Relaxed structures from a DFT study of an adlayer of ScCp on Al/Sc-terminated Al3Sc(111)

They can include metastable forms and reference structures, such as a clean host or a free molecule. Learned potentials proposed many of the starting structures, and made any amorphous part.

A slab (Al84C5H5Sc29), relaxed in rev-vdW-DF2 with the first 56 atoms held:
123
Lattice="15.3199 0 0 -7.66 13.2674 0 0 0 27.5" pbc="T T F"
Sc 0 0 6
Al 7.66 0 6
Al 2.736 0.948 6
Al 10.396 0.948 6
Sc 5.471 1.895 6
Al 13.131 1.895 6
Al 0.547 2.843 6
Al 8.207 2.843 6
Al 3.283 3.791 6
Sc 10.943 3.791 6
Al -1.641 4.738 6
Al 6.019 4.738 6
Sc 1.094 5.686 6
Al 8.754 5.686 6
Al -3.83 6.634 6
Al 3.83 6.634 6
Al -1.094 7.581 6
Sc 6.566 7.581 6
Al 1.641 8.529 6
Al 9.301 8.529 6
Sc -3.283 9.477 6
Al 4.377 9.477 6
Al -0.547 10.424 6
Al 7.113 10.424 6
Al -5.471 11.372 6
Sc 2.189 11.372 6
Al -2.736 12.32 6
Al 4.924 12.32 6
Al 6.019 0.316 8.364
Al 13.678 0.316 8.364
Al 1.094 1.264 8.364
Sc 8.754 1.264 8.364
Al 3.83 2.211 8.364
Al 11.49 2.211 8.364
Sc -1.094 3.159 8.364
Al 6.566 3.159 8.364
Al 1.641 4.107 8.364
Al 9.301 4.107 8.364
Sc 4.377 5.054 8.364
Al 12.037 5.054 8.364
Al -0.547 6.002 8.364
Al 7.113 6.002 8.364
Al 2.189 6.95 8.364
Sc 9.848 6.95 8.364
Al -2.736 7.897 8.364
Al 4.924 7.897 8.364
Sc 0 8.845 8.364
Al 7.66 8.845 8.364
Al -4.924 9.793 8.364
Al 2.736 9.793 8.364
Al -2.189 10.74 8.364
Sc 5.471 10.74 8.364
Al 0.547 11.688 8.364
Al 8.207 11.688 8.364
Sc -4.377 12.636 8.364
Al 3.283 12.636 8.364
Sc 12.04 0.631 10.724
Sc 2.188 2.527 10.723
Sc 7.651 4.416 10.708
Sc -2.175 6.321 10.709
Sc 3.283 8.218 10.721
Sc 8.756 10.112 10.734
Sc -1.09 12.009 10.721
Al 4.357 0.609 10.779
Al -0.559 1.614 10.779
Al 7.148 1.571 10.781
Al 9.841 2.511 10.793
Al 4.909 3.5 10.777
Al 12.607 3.47 10.793
Al -0.015 4.399 10.782
Al 2.771 5.366 10.781
Al 10.394 5.381 10.754
Al 5.449 6.304 10.782
Al 0.545 7.298 10.778
Al 8.232 7.264 10.77
Al -4.391 8.2 10.77
Al -1.608 9.166 10.782
Al 6.009 9.184 10.781
Al 1.076 10.09 10.783
Al -3.832 11.083 10.781
Al 3.866 11.053 10.783
Al 6.546 11.985 10.783
Al -5.986 12.948 10.783
Al 1.635 12.988 10.781
Sc -0.005 0.014 13.071
Sc 5.467 1.891 13.067
Sc 10.925 3.849 13.144
Al 8.676 5.63 13.113
Sc 1.105 5.692 13.07
Al -3.729 6.64 13.12
Sc 6.582 7.583 13.096
Sc -3.29 9.47 13.093
Sc 2.193 11.383 13.071
Al 8.197 2.803 13.221
Al -1.608 4.717 13.223
Al 5.976 4.735 13.245
Al -1.053 7.612 13.246
Al 9.282 8.596 13.218
Al 7.676 0.017 13.259
Al 2.742 0.932 13.257
Al 10.383 0.973 13.274
Al 13.133 1.93 13.277
Al 0.53 2.851 13.258
Al 3.292 3.81 13.26
Al 3.84 6.622 13.258
Al 1.633 8.544 13.258
Al 4.391 9.5 13.261
Al -0.54 10.413 13.258
Al 7.083 10.446 13.255
Al -5.456 11.412 13.256
Al -2.752 12.322 13.261
Al 4.928 12.312 13.257
Sc 9.924 6.707 15.355
H 10.908 3.65 15.821
C 10.602 4.549 16.367
H 8.396 4.249 16.603
H -2.773 5.604 16.703
C 9.286 4.833 16.826
C 11.475 5.547 16.879
C 9.343 6.015 17.607
C 10.698 6.457 17.64
H 8.501 6.495 18.102
H 11.074 7.333 18.166

A slab (Al84C5H5Sc29), relaxed in rev-vdW-DF2 with the first 56 atoms held:
123
Lattice="15.3199 0 0 -7.66 13.2674 0 0 0 27.5" pbc="T T F"
Sc 0 0 6
Al 7.66 0 6
Al 2.736 0.948 6
Al 10.396 0.948 6
Sc 5.471 1.895 6
Al 13.131 1.895 6
Al 0.547 2.843 6
Al 8.207 2.843 6
Al 3.283 3.791 6
Sc 10.943 3.791 6
Al -1.641 4.738 6
Al 6.019 4.738 6
Sc 1.094 5.686 6
Al 8.754 5.686 6
Al -3.83 6.634 6
Al 3.83 6.634 6
Al -1.094 7.581 6
Sc 6.566 7.581 6
Al 1.641 8.529 6
Al 9.301 8.529 6
Sc -3.283 9.477 6
Al 4.377 9.477 6
Al -0.547 10.424 6
Al 7.113 10.424 6
Al -5.471 11.372 6
Sc 2.189 11.372 6
Al -2.736 12.32 6
Al 4.924 12.32 6
Al 6.019 0.316 8.364
Al 13.678 0.316 8.364
Al 1.094 1.264 8.364
Sc 8.754 1.264 8.364
Al 3.83 2.211 8.364
Al 11.49 2.211 8.364
Sc -1.094 3.159 8.364
Al 6.566 3.159 8.364
Al 1.641 4.107 8.364
Al 9.301 4.107 8.364
Sc 4.377 5.054 8.364
Al 12.037 5.054 8.364
Al -0.547 6.002 8.364
Al 7.113 6.002 8.364
Al 2.189 6.95 8.364
Sc 9.848 6.95 8.364
Al -2.736 7.897 8.364
Al 4.924 7.897 8.364
Sc 0 8.845 8.364
Al 7.66 8.845 8.364
Al -4.924 9.793 8.364
Al 2.736 9.793 8.364
Al -2.189 10.74 8.364
Sc 5.471 10.74 8.364
Al 0.547 11.688 8.364
Al 8.207 11.688 8.364
Sc -4.377 12.636 8.364
Al 3.283 12.636 8.364
Sc 12.033 0.636 10.716
Sc 2.196 2.544 10.718
Sc 7.661 4.417 10.714
Sc -2.179 6.306 10.712
Sc 3.267 8.216 10.721
Sc 8.751 10.112 10.728
Sc -1.085 12.011 10.712
Al 4.36 0.613 10.782
Al -0.549 1.596 10.789
Al 7.15 1.579 10.775
Al 9.831 2.504 10.775
Al 4.919 3.513 10.775
Al 12.624 3.463 10.778
Al -0.015 4.4 10.782
Al 2.77 5.372 10.783
Al 10.389 5.397 10.779
Al 5.459 6.309 10.793
Al 8.225 7.248 10.766
Al 0.53 7.297 10.781
Al -4.375 8.195 10.773
Al -1.63 9.161 10.814
Al 5.997 9.182 10.782
Al 1.061 10.086 10.785
Al -3.822 11.077 10.775
Al 3.858 11.053 10.783
Al 6.539 11.994 10.787
Al -5.992 12.967 10.771
Al 1.632 12.979 10.774
Sc 5.483 1.916 13.063
Sc 10.953 3.775 13.063
Sc 1.092 5.694 13.07
Sc 6.587 7.603 13.106
Al 9.337 8.358 13.081
Sc 2.17 11.374 13.068
Al -5.375 11.524 13.1
Sc -7.645 13.249 13.11
Al 11.507 6.596 13.232
Sc -3.354 9.493 13.167
Al 6.996 10.45 13.191
Al -2.707 12.359 13.242
Al 7.672 0.024 13.258
Al 10.379 0.948 13.257
Al 2.758 0.99 13.258
Al 13.153 1.908 13.256
Al 8.22 2.824 13.255
Al 0.536 2.85 13.263
Al 3.302 3.828 13.257
Al -1.628 4.714 13.251
Al 6.007 4.756 13.258
Al 8.766 5.648 13.261
Al 3.838 6.627 13.26
Al -1.104 7.603 13.277
Al 1.602 8.541 13.257
Al 4.352 9.49 13.257
Al -0.568 10.413 13.273
Al 4.901 12.32 13.255
Sc 9.002 10.042 15.259
H -3.131 9.486 15.716
C -4.083 9.616 16.247
H 10.488 7.515 16.439
H -4.12 11.82 16.638
C -4.938 8.569 16.689
C -4.562 10.838 16.794
C 9.366 9.144 17.49
C -5.72 10.55 17.558
H 8.555 8.605 17.976
H -6.321 11.273 18.107

A slab (Al84C5H5Sc29), relaxed in rev-vdW-DF2 with the first 56 atoms held:
123
Lattice="15.3199 0 0 -7.66 13.2674 0 0 0 27.5" pbc="T T F"
Sc 0 0 6
Al 7.66 0 6
Al 2.736 0.948 6
Al 10.396 0.948 6
Sc 5.471 1.895 6
Al 13.131 1.895 6
Al 0.547 2.843 6
Al 8.207 2.843 6
Al 3.283 3.791 6
Sc 10.943 3.791 6
Al -1.641 4.738 6
Al 6.019 4.738 6
Sc 1.094 5.686 6
Al 8.754 5.686 6
Al -3.83 6.634 6
Al 3.83 6.634 6
Al -1.094 7.581 6
Sc 6.566 7.581 6
Al 1.641 8.529 6
Al 9.301 8.529 6
Sc -3.283 9.477 6
Al 4.377 9.477 6
Al -0.547 10.424 6
Al 7.113 10.424 6
Al -5.471 11.372 6
Sc 2.189 11.372 6
Al -2.736 12.32 6
Al 4.924 12.32 6
Al 6.019 0.316 8.364
Al 13.678 0.316 8.364
Al 1.094 1.264 8.364
Sc 8.754 1.264 8.364
Al 3.83 2.211 8.364
Al 11.49 2.211 8.364
Sc -1.094 3.159 8.364
Al 6.566 3.159 8.364
Al 1.641 4.107 8.364
Al 9.301 4.107 8.364
Sc 4.377 5.054 8.364
Al 12.037 5.054 8.364
Al -0.547 6.002 8.364
Al 7.113 6.002 8.364
Al 2.189 6.95 8.364
Sc 9.848 6.95 8.364
Al -2.736 7.897 8.364
Al 4.924 7.897 8.364
Sc 0 8.845 8.364
Al 7.66 8.845 8.364
Al -4.924 9.793 8.364
Al 2.736 9.793 8.364
Al -2.189 10.74 8.364
Sc 5.471 10.74 8.364
Al 0.547 11.688 8.364
Al 8.207 11.688 8.364
Sc -4.377 12.636 8.364
Al 3.283 12.636 8.364
Sc 12.028 0.625 10.706
Sc 2.204 2.53 10.706
Sc 7.661 4.427 10.721
Sc -2.186 6.32 10.736
Sc 3.287 8.219 10.721
Sc 8.757 10.108 10.724
Sc -1.095 12.003 10.723
Al 4.363 0.608 10.781
Al -0.548 1.589 10.753
Al 7.148 1.575 10.781
Al 9.827 2.514 10.782
Al 4.923 3.508 10.777
Al 12.61 3.473 10.771
Al -0.013 4.409 10.769
Al 2.771 5.375 10.782
Al 10.386 5.393 10.781
Al 5.453 6.299 10.783
Al 0.545 7.292 10.781
Al 8.243 7.263 10.783
Al -4.396 8.193 10.783
Al -1.609 9.157 10.783
Al 6.012 9.197 10.781
Al 1.075 10.086 10.779
Al 3.865 11.048 10.781
Al -3.842 11.091 10.779
Al 6.559 11.989 10.794
Al -5.996 12.946 10.794
Al 1.626 12.977 10.777
Al 13.051 1.839 13.11
Sc 5.483 1.901 13.069
Al 0.652 2.852 13.108
Sc 10.958 3.792 13.096
Sc 1.089 5.68 13.093
Sc 6.571 7.592 13.071
Sc -3.287 9.49 13.072
Sc 2.184 11.367 13.067
Sc -0.018 0.062 13.152
Al 2.772 0.927 13.216
Al 10.354 0.944 13.245
Al 3.325 3.821 13.245
Al -1.658 4.798 13.228
Al 4.914 12.279 13.219
Al 7.669 0.018 13.26
Al 8.218 2.831 13.258
Al 6.011 4.754 13.258
Al 8.769 5.709 13.261
Al 3.838 6.623 13.257
Al 11.461 6.654 13.256
Al -1.078 7.619 13.257
Al 1.626 8.532 13.261
Al 9.305 8.521 13.257
Al 4.394 9.494 13.259
Al -0.541 10.408 13.257
Al 7.1 10.451 13.274
Al -5.47 11.406 13.277
Al -2.752 12.327 13.259
Sc -0.992 2.877 15.349
H 7.674 13.063 15.719
C -0.271 0.695 16.28
H 12.855 0.388 16.603
H 1.689 1.738 16.564
C 13.754 0.967 16.802
C 0.624 1.68 16.781
C 13.844 2.13 17.607
C -0.119 2.572 17.593
H 13.024 2.598 18.149
H 0.279 3.436 18.123

A slab (Al84C5H5Sc29), relaxed in rev-vdW-DF2 with the first 56 atoms held:
123
Lattice="15.3199 0 0 -7.66 13.2674 0 0 0 27.5" pbc="T T F"
Sc 0 0 6
Al 7.66 0 6
Al 2.736 0.948 6
Al 10.396 0.948 6
Sc 5.471 1.895 6
Al 13.131 1.895 6
Al 0.547 2.843 6
Al 8.207 2.843 6
Al 3.283 3.791 6
Sc 10.943 3.791 6
Al -1.641 4.738 6
Al 6.019 4.738 6
Sc 1.094 5.686 6
Al 8.754 5.686 6
Al -3.83 6.634 6
Al 3.83 6.634 6
Al -1.094 7.581 6
Sc 6.566 7.581 6
Al 1.641 8.529 6
Al 9.301 8.529 6
Sc -3.283 9.477 6
Al 4.377 9.477 6
Al -0.547 10.424 6
Al 7.113 10.424 6
Al -5.471 11.372 6
Sc 2.189 11.372 6
Al -2.736 12.32 6
Al 4.924 12.32 6
Al 6.019 0.316 8.364
Al 13.678 0.316 8.364
Al 1.094 1.264 8.364
Sc 8.754 1.264 8.364
Al 3.83 2.211 8.364
Al 11.49 2.211 8.364
Sc -1.094 3.159 8.364
Al 6.566 3.159 8.364
Al 1.641 4.107 8.364
Al 9.301 4.107 8.364
Sc 4.377 5.054 8.364
Al 12.037 5.054 8.364
Al -0.547 6.002 8.364
Al 7.113 6.002 8.364
Al 2.189 6.95 8.364
Sc 9.848 6.95 8.364
Al -2.736 7.897 8.364
Al 4.924 7.897 8.364
Sc 0 8.845 8.364
Al 7.66 8.845 8.364
Al -4.924 9.793 8.364
Al 2.736 9.793 8.364
Al -2.189 10.74 8.364
Sc 5.471 10.74 8.364
Al 0.547 11.688 8.364
Al 8.207 11.688 8.364
Sc -4.377 12.636 8.364
Al 3.283 12.636 8.364
Sc 12.048 0.649 10.722
Sc 2.19 2.52 10.711
Sc 7.67 4.412 10.717
Sc -2.202 6.32 10.714
Sc 3.288 8.219 10.727
Sc 8.761 10.115 10.717
Sc -1.099 12.011 10.715
Al 4.36 0.609 10.774
Al -0.55 1.622 10.781
Al 7.153 1.57 10.779
Al 9.835 2.505 10.782
Al 4.917 3.503 10.779
Al 12.626 3.478 10.785
Al -0.004 4.42 10.814
Al 2.752 5.358 10.773
Al 10.385 5.398 10.778
Al 5.475 6.296 10.767
Al 0.532 7.277 10.772
Al 8.228 7.264 10.793
Al -4.406 8.192 10.779
Al -1.609 9.157 10.784
Al 6.023 9.193 10.785
Al 1.073 10.11 10.768
Al -3.841 11.085 10.771
Al 3.866 11.068 10.789
Al 6.551 11.989 10.782
Al -5.983 12.95 10.778
Al 1.642 12.97 10.79
Sc 0.012 0.023 13.067
Sc 5.484 1.883 13.064
Sc 10.952 3.797 13.07
Al 3.912 6.482 13.084
Sc 6.542 7.586 13.108
Al 1.479 8.59 13.089
Sc -3.302 9.484 13.064
Sc 2.197 11.352 13.111
Al 3.302 3.757 13.239
Sc 1.145 5.748 13.163
Al -1.138 7.599 13.242
Al 4.456 9.571 13.199
Al 7.679 0.013 13.258
Al 2.746 0.934 13.255
Al 10.387 0.953 13.263
Al 13.16 1.936 13.258
Al 8.226 2.817 13.253
Al 0.55 2.875 13.276
Al -1.62 4.745 13.274
Al 6.043 4.706 13.256
Al 8.766 5.704 13.263
Al 11.462 6.643 13.254
Al 9.297 8.512 13.256
Al -0.585 10.441 13.257
Al 7.126 10.451 13.258
Al -5.463 11.399 13.259
Al -2.758 12.326 13.256
Al 4.943 12.341 13.255
Sc 3.114 8.009 15.26
H 0.915 5.638 15.716
C 1.586 6.323 16.25
H 3.455 5.112 16.476
H 0.272 8.101 16.606
C 2.895 6.016 16.71
C 1.218 7.591 16.78
C 3.344 7.099 17.505
C 2.304 8.074 17.55
H 4.31 7.169 18.002
H 2.336 9.02 18.088

A slab (Al84C5H5Sc29), relaxed in rev-vdW-DF2 with the first 56 atoms held:
123
Lattice="15.3199 0 0 -7.66 13.2674 0 0 0 27.5" pbc="T T F"
Sc 0 0 6
Al 7.66 0 6
Al 2.736 0.948 6
Al 10.396 0.948 6
Sc 5.471 1.895 6
Al 13.131 1.895 6
Al 0.547 2.843 6
Al 8.207 2.843 6
Al 3.283 3.791 6
Sc 10.943 3.791 6
Al -1.641 4.738 6
Al 6.019 4.738 6
Sc 1.094 5.686 6
Al 8.754 5.686 6
Al -3.83 6.634 6
Al 3.83 6.634 6
Al -1.094 7.581 6
Sc 6.566 7.581 6
Al 1.641 8.529 6
Al 9.301 8.529 6
Sc -3.283 9.477 6
Al 4.377 9.477 6
Al -0.547 10.424 6
Al 7.113 10.424 6
Al -5.471 11.372 6
Sc 2.189 11.372 6
Al -2.736 12.32 6
Al 4.924 12.32 6
Al 6.019 0.316 8.364
Al 13.678 0.316 8.364
Al 1.094 1.264 8.364
Sc 8.754 1.264 8.364
Al 3.83 2.211 8.364
Al 11.49 2.211 8.364
Sc -1.094 3.159 8.364
Al 6.566 3.159 8.364
Al 1.641 4.107 8.364
Al 9.301 4.107 8.364
Sc 4.377 5.054 8.364
Al 12.037 5.054 8.364
Al -0.547 6.002 8.364
Al 7.113 6.002 8.364
Al 2.189 6.95 8.364
Sc 9.848 6.95 8.364
Al -2.736 7.897 8.364
Al 4.924 7.897 8.364
Sc 0 8.845 8.364
Al 7.66 8.845 8.364
Al -4.924 9.793 8.364
Al 2.736 9.793 8.364
Al -2.189 10.74 8.364
Sc 5.471 10.74 8.364
Al 0.547 11.688 8.364
Al 8.207 11.688 8.364
Sc -4.377 12.636 8.364
Al 3.283 12.636 8.364
Sc 12.029 0.626 10.708
Sc 2.202 2.531 10.708
Sc 7.661 4.427 10.721
Sc -2.187 6.321 10.733
Sc 3.287 8.219 10.722
Sc 8.757 10.108 10.724
Sc -1.094 12.004 10.723
Al 4.362 0.609 10.782
Al -0.549 1.59 10.754
Al 7.149 1.576 10.781
Al 9.827 2.514 10.782
Al 4.923 3.508 10.778
Al 12.61 3.473 10.771
Al -0.013 4.41 10.768
Al 2.77 5.375 10.782
Al 10.386 5.394 10.781
Al 5.453 6.299 10.783
Al 0.545 7.292 10.781
Al 8.243 7.263 10.783
Al -4.396 8.194 10.783
Al -1.609 9.158 10.783
Al 6.012 9.197 10.781
Al 1.075 10.086 10.779
Al 3.865 11.048 10.782
Al -3.841 11.09 10.779
Al 6.558 11.988 10.793
Al -5.995 12.946 10.793
Al 1.627 12.977 10.777
Sc -0.015 0.058 13.143
Al 13.054 1.837 13.118
Sc 5.483 1.901 13.069
Al 0.649 2.85 13.115
Sc 10.96 3.792 13.096
Sc 1.088 5.679 13.093
Sc 6.571 7.592 13.071
Sc -3.286 9.49 13.071
Sc 2.185 11.368 13.067
Al 2.771 0.927 13.221
Al 10.354 0.945 13.245
Al 3.325 3.821 13.245
Al -1.661 4.806 13.215
Al 4.917 12.28 13.225
Al 7.67 0.019 13.26
Al 8.219 2.831 13.258
Al 6.011 4.754 13.258
Al 8.769 5.709 13.261
Al 3.837 6.623 13.258
Al 11.46 6.655 13.255
Al -1.078 7.621 13.256
Al 1.626 8.532 13.261
Al 9.305 8.521 13.257
Al 4.394 9.494 13.259
Al -0.54 10.409 13.257
Al 7.101 10.451 13.275
Al -5.469 11.406 13.276
Al -2.751 12.328 13.259
Sc -1.01 2.925 15.352
H -7.522 13.196 15.827
C -0.212 0.811 16.373
H 12.923 0.398 16.633
H 1.678 1.971 16.681
C 13.784 1.03 16.842
C 0.612 1.859 16.868
C 13.785 2.22 17.614
C -0.204 2.732 17.631
H 12.923 2.659 18.113
H 0.129 3.632 18.147

A slab (Al84C10H10Sc30), relaxed in rev-vdW-DF2 with the first 56 atoms held:
134
Lattice="15.3199 0 0 -7.66 13.2674 0 0 0 27.5" pbc="T T F"
Sc 0 0 6
Al 7.66 0 6
Al 2.736 0.948 6
Al 10.396 0.948 6
Sc 5.471 1.895 6
Al 13.131 1.895 6
Al 0.547 2.843 6
Al 8.207 2.843 6
Al 3.283 3.791 6
Sc 10.943 3.791 6
Al -1.641 4.738 6
Al 6.019 4.738 6
Sc 1.094 5.686 6
Al 8.754 5.686 6
Al -3.83 6.634 6
Al 3.83 6.634 6
Al -1.094 7.581 6
Sc 6.566 7.581 6
Al 1.641 8.529 6
Al 9.301 8.529 6
Sc -3.283 9.477 6
Al 4.377 9.477 6
Al -0.547 10.424 6
Al 7.113 10.424 6
Al -5.471 11.372 6
Sc 2.189 11.372 6
Al -2.736 12.32 6
Al 4.924 12.32 6
Al 6.019 0.316 8.364
Al 13.678 0.316 8.364
Al 1.094 1.264 8.364
Sc 8.754 1.264 8.364
Al 3.83 2.211 8.364
Al 11.49 2.211 8.364
Sc -1.094 3.159 8.364
Al 6.566 3.159 8.364
Al 1.641 4.107 8.364
Al 9.301 4.107 8.364
Sc 4.377 5.054 8.364
Al 12.037 5.054 8.364
Al -0.547 6.002 8.364
Al 7.113 6.002 8.364
Al 2.189 6.95 8.364
Sc 9.848 6.95 8.364
Al -2.736 7.897 8.364
Al 4.924 7.897 8.364
Sc 0 8.845 8.364
Al 7.66 8.845 8.364
Al -4.924 9.793 8.364
Al 2.736 9.793 8.364
Al -2.189 10.74 8.364
Sc 5.471 10.74 8.364
Al 0.547 11.688 8.364
Al 8.207 11.688 8.364
Sc -4.377 12.636 8.364
Al 3.283 12.636 8.364
Sc 12.033 0.635 10.714
Sc 2.197 2.54 10.719
Sc 7.655 4.414 10.71
Sc -2.168 6.309 10.7
Sc 3.269 8.219 10.712
Sc -1.085 12.017 10.715
Al 4.36 0.614 10.78
Al -0.551 1.603 10.795
Al 7.149 1.577 10.778
Al 9.842 2.512 10.791
Al 4.915 3.513 10.778
Al 12.607 3.463 10.784
Al -0.009 4.396 10.778
Al 2.775 5.372 10.782
Al 10.391 5.383 10.759
Al 5.458 6.318 10.799
Al 0.541 7.302 10.779
Al 8.219 7.251 10.759
Al -4.363 8.199 10.759
Al -1.62 9.17 10.796
Al 6.003 9.173 10.77
Al 1.066 10.091 10.781
Sc 8.762 10.107 10.756
Al -3.818 11.081 10.784
Al 3.86 11.055 10.782
Al 6.546 12.001 10.774
Al -5.988 12.962 10.783
Al 1.632 12.991 10.774
Sc 5.478 1.913 13.064
Sc 10.938 3.842 13.145
Al 8.673 5.598 13.149
Sc 1.111 5.695 13.068
Al -3.714 6.631 13.102
Sc 6.615 7.63 13.143
Al 9.377 8.381 13.074
Sc -3.32 9.479 13.147
Al 6.946 10.484 13.118
Sc 2.173 11.389 13.066
Sc 7.667 13.252 13.115
Al 8.205 2.809 13.232
Al -1.588 4.704 13.176
Al 4.333 9.498 13.23
Al -5.377 11.498 13.163
Al 7.672 0.026 13.262
Al 2.756 0.979 13.26
Al 10.383 0.978 13.275
Al 13.141 1.92 13.27
Al 0.542 2.844 13.271
Al 3.303 3.827 13.26
Al 5.985 4.76 13.265
Al 3.849 6.643 13.272
Al -1.054 7.613 13.251
Al 1.624 8.547 13.259
Al -0.55 10.416 13.258
Al -2.714 12.35 13.266
Al 4.885 12.344 13.254
Sc 8.685 9.966 15.22
Sc 9.97 6.656 15.422
H 11.288 3.6 15.479
C 11.03 4.486 16.081
H -2.383 5.663 16.058
H 5.865 8.646 16.057
C 11.935 5.516 16.459
C 6.789 8.982 16.528
H 7.931 7.084 16.712
H 8.976 3.979 16.81
C 7.923 8.175 16.818
C 9.849 4.627 16.861
C 7.043 10.286 17.021
H 6.364 11.133 16.953
C 11.307 6.306 17.45
C 8.882 8.985 17.497
C 8.337 10.291 17.609
C 10.019 5.749 17.707
H 9.836 8.66 17.905
H -3.568 7.164 17.951
H 8.824 11.143 18.081
H 9.302 6.11 18.441

A slab (Al84C10H10Sc30), relaxed in rev-vdW-DF2 with the first 56 atoms held:
134
Lattice="15.3199 0 0 -7.66 13.2674 0 0 0 27.5" pbc="T T F"
Sc 0 0 6
Al 7.66 0 6
Al 2.736 0.948 6
Al 10.396 0.948 6
Sc 5.471 1.895 6
Al 13.131 1.895 6
Al 0.547 2.843 6
Al 8.207 2.843 6
Al 3.283 3.791 6
Sc 10.943 3.791 6
Al -1.641 4.738 6
Al 6.019 4.738 6
Sc 1.094 5.686 6
Al 8.754 5.686 6
Al -3.83 6.634 6
Al 3.83 6.634 6
Al -1.094 7.581 6
Sc 6.566 7.581 6
Al 1.641 8.529 6
Al 9.301 8.529 6
Sc -3.283 9.477 6
Al 4.377 9.477 6
Al -0.547 10.424 6
Al 7.113 10.424 6
Al -5.471 11.372 6
Sc 2.189 11.372 6
Al -2.736 12.32 6
Al 4.924 12.32 6
Al 6.019 0.316 8.364
Al 13.678 0.316 8.364
Al 1.094 1.264 8.364
Sc 8.754 1.264 8.364
Al 3.83 2.211 8.364
Al 11.49 2.211 8.364
Sc -1.094 3.159 8.364
Al 6.566 3.159 8.364
Al 1.641 4.107 8.364
Al 9.301 4.107 8.364
Sc 4.377 5.054 8.364
Al 12.037 5.054 8.364
Al -0.547 6.002 8.364
Al 7.113 6.002 8.364
Al 2.189 6.95 8.364
Sc 9.848 6.95 8.364
Al -2.736 7.897 8.364
Al 4.924 7.897 8.364
Sc 0 8.845 8.364
Al 7.66 8.845 8.364
Al -4.924 9.793 8.364
Al 2.736 9.793 8.364
Al -2.189 10.74 8.364
Sc 5.471 10.74 8.364
Al 0.547 11.688 8.364
Al 8.207 11.688 8.364
Sc -4.377 12.636 8.364
Al 3.283 12.636 8.364
Sc 12.03 0.64 10.714
Sc 2.196 2.55 10.718
Sc 7.664 4.418 10.711
Sc -2.179 6.306 10.717
Sc 3.271 8.215 10.712
Sc 8.758 10.113 10.735
Sc -1.085 12.009 10.712
Al 4.368 0.627 10.762
Al -0.552 1.595 10.794
Al 7.143 1.584 10.783
Al 9.829 2.503 10.777
Al 4.926 3.515 10.788
Al 12.625 3.464 10.781
Al -0.016 4.403 10.782
Al 2.776 5.377 10.784
Al 10.39 5.4 10.781
Al 5.466 6.312 10.815
Al 0.535 7.295 10.777
Al 8.226 7.25 10.776
Al -4.368 8.191 10.771
Al -1.623 9.152 10.791
Al 6.001 9.168 10.768
Al 1.068 10.085 10.78
Al -3.823 11.069 10.76
Al 3.865 11.053 10.784
Al 6.545 12.016 10.768
Al -6.002 12.966 10.764
Al 1.634 12.983 10.773
Al 2.72 1.048 13.144
Sc 5.466 1.897 13.098
Sc 10.955 3.779 13.067
Sc 1.101 5.698 13.07
Al 9.376 8.37 13.086
Sc -3.311 9.501 13.136
Al 6.941 10.478 13.063
Al -5.463 11.383 13.138
Sc 2.179 11.379 13.067
Al -2.657 12.323 13.136
Sc -7.629 13.242 13.145
Al 7.692 0.03 13.242
Al 8.775 5.647 13.247
Sc 6.612 7.635 13.167
Al 4.332 9.493 13.239
Al -0.531 10.395 13.234
Al 10.381 0.957 13.26
Al 13.153 1.904 13.267
Al 8.212 2.829 13.263
Al 0.528 2.863 13.259
Al 3.309 3.846 13.255
Al -1.627 4.716 13.257
Al 6.021 4.76 13.285
Al -3.804 6.606 13.266
Al 3.852 6.642 13.276
Al -1.088 7.601 13.272
Al 1.618 8.537 13.256
Al 4.893 12.34 13.268
Sc 8.529 9.88 15.271
Sc -4.323 12.696 15.375
H 6.409 7.408 15.661
C 6.996 8.157 16.211
H 5.567 9.87 16.392
H -1.554 11.648 16.478
H 8.899 7.057 16.636
C 6.52 9.419 16.66
C 8.277 7.937 16.789
H 5.558 0.978 16.946
C -2.481 12.041 16.89
C 4.888 0.141 17.135
H -3.693 10.192 17.219
C -3.614 11.276 17.271
C 7.514 9.989 17.492
C 8.601 9.07 17.575
C 3.575 0.223 17.671
C -4.608 12.173 17.755
H 3.06 1.136 17.964
H 7.443 10.952 17.994
H -5.586 11.9 18.146
H 9.511 9.204 18.157
